Relaxed surfaces of AgHgTeI (Pmma)

Miller indices refer to the conventional cell with roughly a = 10.9 Å, b = 4.9 Å, c = 10.1 Å. A slab's termination, or an adsorbate's site, needn't be the most stable one. Unless it was free, the lattice is the bulk crystal's, which may come from another functional.

A (010) slab (12 Ag, 12 Hg, 12 I and 12 Te atoms), relaxed in r2SCAN+rVV10 with the first 16 atoms held:
48
Lattice="10.0735 0 0 0 10.5152 0 0 0 27.1191" pbc="T T F"
Hg 0 0 12.288
Te 2.663 0.05 12.288
Hg 7.188 2.629 12.288
Te 2.663 5.208 12.288
Hg 0 5.258 12.288
Te 7.41 5.307 12.288
Hg 2.885 7.886 12.288
Te 7.41 10.465 12.288
Ag 2.684 1.156 14.831
I 0.114 2.629 14.831
I 5.161 2.629 14.831
Ag 2.684 4.101 14.831
Ag 7.389 6.414 14.831
I 4.912 7.886 14.831
I 9.959 7.886 14.831
Ag 7.389 9.359 14.831
Te 2.653 0.02 7.146
Te 2.653 5.237 7.146
Te 7.42 5.278 7.146
Te 7.42 10.495 7.146
Hg 0 0 7.292
Hg 0 5.258 7.292
Hg 7.337 2.629 7.576
Hg 2.736 7.886 7.576
Ag 2.668 1.057 9.692
Ag 2.668 4.201 9.692
Ag 7.406 6.314 9.692
Ag 7.406 9.459 9.692
I 0.1 2.629 9.773
I 5.1 2.629 9.818
I 4.973 7.886 9.818
I 9.974 7.886 9.773
Te 2.651 0.014 17.349
Te 2.651 5.244 17.349
Te 7.423 5.271 17.349
Te 7.423 10.501 17.349
Hg 7.148 2.629 17.366
Hg 2.925 7.886 17.366
Hg 0 0 17.759
Hg 0 5.258 17.759
Ag 3.468 1.23 19.602
Ag 3.468 4.027 19.602
Ag 6.605 6.488 19.602
Ag 6.605 9.285 19.602
I 0.825 2.629 19.906
I 9.249 7.886 19.906
I 5.647 2.629 20.518
I 4.426 7.886 20.518
